Relaxed structures: P63/mmc MoSe2(0001) on C2/m NiPS3(001)

6 cells of MoSe2(0001) on 1 of NiPS3(001), with [1-100] along [100]; the film is strained by +1.2% and +1.1% in the plane and −0.2% along its normal. The learned potential PET-MAD placed the film on the substrate, for up to three pairs of terminations. DFT then relaxed up to 6 Å on each side of the interface, with the rest of the substrate held and the rest of the film rigid, and the same atoms of each slab alone.

The interface (24 Mo, 16 Ni, 16 P, 48 S and 48 Se atoms), relaxed in r2SCAN+rVV10:
152
Lattice="5.8008 0 0 0 10.0412 0 0 0 61.44" pbc="T T F"
S 2.509 0.794 6.667
S 5.338 2.51 6.659
S 2.509 4.227 6.667
S 5.409 5.814 6.667
S 2.437 7.531 6.659
S 5.409 9.248 6.667
P 1.52 2.51 7.109
P 4.42 7.531 7.109
Ni 4.413 0.839 8.189
Ni 4.413 4.181 8.189
Ni 1.512 5.86 8.189
Ni 1.512 9.202 8.189
P 1.505 2.51 9.268
P 4.405 7.531 9.268
S 0.516 0.794 9.711
S 3.488 2.51 9.719
S 0.516 4.227 9.711
S 3.416 5.814 9.711
S 0.587 7.531 9.719
S 3.416 9.248 9.711
S 4.422 0.794 12.996
S 1.45 2.51 12.989
S 4.422 4.227 12.996
S 1.521 5.814 12.996
S 4.35 7.531 12.989
S 1.521 9.248 12.996
P 3.433 2.51 13.439
P 0.532 7.531 13.439
Ni 0.525 0.839 14.518
Ni 0.525 4.181 14.518
Ni 3.425 5.86 14.518
Ni 3.425 9.202 14.518
P 3.418 2.51 15.598
P 0.517 7.531 15.598
S 2.429 0.794 16.04
S 5.401 2.51 16.048
S 2.429 4.227 16.04
S 5.329 5.814 16.04
S 2.5 7.531 16.048
S 5.329 9.248 16.04
S 0.534 0.794 19.326
S 3.363 2.51 19.318
S 0.534 4.227 19.326
S 3.434 5.814 19.326
S 0.462 7.531 19.318
S 3.434 9.248 19.326
P 5.345 2.51 19.768
P 2.445 7.531 19.768
Ni 2.438 0.839 20.848
Ni 2.438 4.181 20.848
Ni 5.338 5.86 20.848
Ni 5.338 9.202 20.848
P 5.331 2.51 21.927
P 2.43 7.531 21.927
S 4.342 0.794 22.37
S 1.513 2.51 22.378
S 4.342 4.227 22.37
S 1.441 5.814 22.37
S 4.413 7.531 22.378
S 1.441 9.248 22.37
S 2.449 0.79 25.649
S 5.27 2.511 25.642
S 2.449 4.232 25.648
S 5.349 5.81 25.649
S 2.369 7.531 25.642
S 5.348 9.252 25.649
P 1.457 2.511 26.09
P 4.357 7.531 26.09
Ni 4.35 0.84 27.173
Ni 4.35 4.181 27.173
Ni 1.449 5.86 27.173
Ni 1.449 9.202 27.173
P 1.447 2.511 28.252
P 4.346 7.531 28.252
S 0.452 0.791 28.696
S 3.433 2.511 28.704
S 0.452 4.231 28.696
S 3.352 5.81 28.696
S 0.531 7.531 28.703
S 3.352 9.252 28.695
Se 2.411 0.85 31.903
Se 5.312 2.523 31.903
Se 2.411 4.197 31.903
Se 5.311 5.871 31.903
Se 2.412 7.544 31.903
Se 5.311 9.217 31.903
Mo 4.344 0.85 33.543
Mo 1.444 2.524 33.545
Mo 4.344 4.197 33.543
Mo 1.444 5.871 33.543
Mo 4.344 7.544 33.545
Mo 1.444 9.217 33.543
Se 2.411 0.85 35.185
Se 5.311 2.523 35.185
Se 2.411 4.197 35.185
Se 5.311 5.87 35.185
Se 2.41 7.544 35.185
Se 5.311 9.218 35.185
Se 0.477 0.846 38.432
Se 3.378 2.519 38.432
Se 0.477 4.193 38.432
Se 3.378 5.866 38.432
Se 0.477 7.54 38.432
Se 3.378 9.213 38.432
Mo 4.343 0.846 40.08
Mo 1.443 2.519 40.08
Mo 4.343 4.193 40.08
Mo 1.443 5.866 40.08
Mo 4.343 7.54 40.08
Mo 1.443 9.213 40.08
Se 0.476 0.846 41.728
Se 3.377 2.52 41.728
Se 0.476 4.193 41.728
Se 3.377 5.867 41.728
Se 0.476 7.54 41.728
Se 3.377 9.214 41.728
Se 4.353 0.856 44.974
Se 1.453 2.53 44.974
Se 4.353 4.203 44.974
Se 1.453 5.877 44.974
Se 4.353 7.55 44.974
Se 1.453 9.224 44.974
Mo 0.487 0.855 46.62
Mo 3.387 2.529 46.62
Mo 0.487 4.202 46.62
Mo 3.387 5.876 46.62
Mo 0.487 7.55 46.62
Mo 3.387 9.223 46.62
Se 4.354 0.854 48.268
Se 1.454 2.528 48.268
Se 4.354 4.201 48.268
Se 1.454 5.875 48.268
Se 4.354 7.548 48.268
Se 1.454 9.222 48.268
Se 0.489 0.853 51.549
Se 3.389 2.526 51.549
Se 0.489 4.2 51.549
Se 3.389 5.873 51.549
Se 0.489 7.547 51.549
Se 3.389 9.22 51.549
Mo 4.355 0.854 53.186
Mo 1.455 2.527 53.186
Mo 4.355 4.201 53.186
Mo 1.455 5.874 53.186
Mo 4.355 7.548 53.186
Mo 1.455 9.221 53.186
Se 0.489 0.854 54.828
Se 3.39 2.528 54.828
Se 0.489 4.201 54.828
Se 3.39 5.875 54.828
Se 0.489 7.548 54.828
Se 3.39 9.222 54.828

The strained slab of P63/mmc MoSe2(0001) alone (24 Mo and 48 Se atoms), relaxed in r2SCAN+rVV10:
72
Lattice="5.8008 0 0 0 10.0412 0 0 0 36" pbc="T T F"
Se 2.412 0.847 6.529
Se 5.312 2.52 6.529
Se 2.412 4.194 6.529
Se 5.312 5.867 6.529
Se 2.412 7.541 6.529
Se 5.312 9.214 6.529
Mo 4.345 0.847 8.171
Mo 1.445 2.52 8.171
Mo 4.345 4.194 8.171
Mo 1.445 5.867 8.171
Mo 4.345 7.541 8.171
Mo 1.445 9.214 8.171
Se 2.412 0.847 9.813
Se 5.312 2.52 9.813
Se 2.412 4.194 9.813
Se 5.312 5.867 9.814
Se 2.412 7.541 9.813
Se 5.312 9.214 9.813
Se 0.475 0.844 13.059
Se 3.375 2.517 13.059
Se 0.475 4.191 13.059
Se 3.375 5.864 13.059
Se 0.475 7.538 13.059
Se 3.375 9.211 13.059
Mo 4.341 0.844 14.707
Mo 1.441 2.517 14.707
Mo 4.341 4.191 14.707
Mo 1.441 5.864 14.707
Mo 4.341 7.538 14.707
Mo 1.441 9.211 14.707
Se 0.474 0.844 16.354
Se 3.374 2.518 16.354
Se 0.474 4.191 16.354
Se 3.374 5.865 16.354
Se 0.474 7.538 16.354
Se 3.374 9.212 16.354
Se 4.351 0.854 19.6
Se 1.45 2.527 19.6
Se 4.351 4.201 19.6
Se 1.45 5.875 19.6
Se 4.351 7.548 19.6
Se 1.45 9.222 19.6
Mo 0.484 0.853 21.247
Mo 3.385 2.527 21.247
Mo 0.484 4.2 21.247
Mo 3.385 5.874 21.247
Mo 0.484 7.548 21.247
Mo 3.385 9.221 21.247
Se 4.352 0.852 22.894
Se 1.452 2.526 22.894
Se 4.352 4.199 22.894
Se 1.452 5.873 22.894
Se 4.352 7.547 22.894
Se 1.452 9.22 22.894
Se 0.486 0.851 26.175
Se 3.386 2.524 26.175
Se 0.486 4.198 26.175
Se 3.386 5.871 26.175
Se 0.486 7.545 26.175
Se 3.386 9.218 26.175
Mo 4.353 0.852 27.812
Mo 1.453 2.525 27.812
Mo 4.353 4.199 27.812
Mo 1.453 5.872 27.812
Mo 4.353 7.546 27.812
Mo 1.453 9.219 27.812
Se 0.487 0.852 29.454
Se 3.387 2.526 29.454
Se 0.487 4.199 29.454
Se 3.387 5.873 29.454
Se 0.487 7.546 29.454
Se 3.387 9.22 29.454
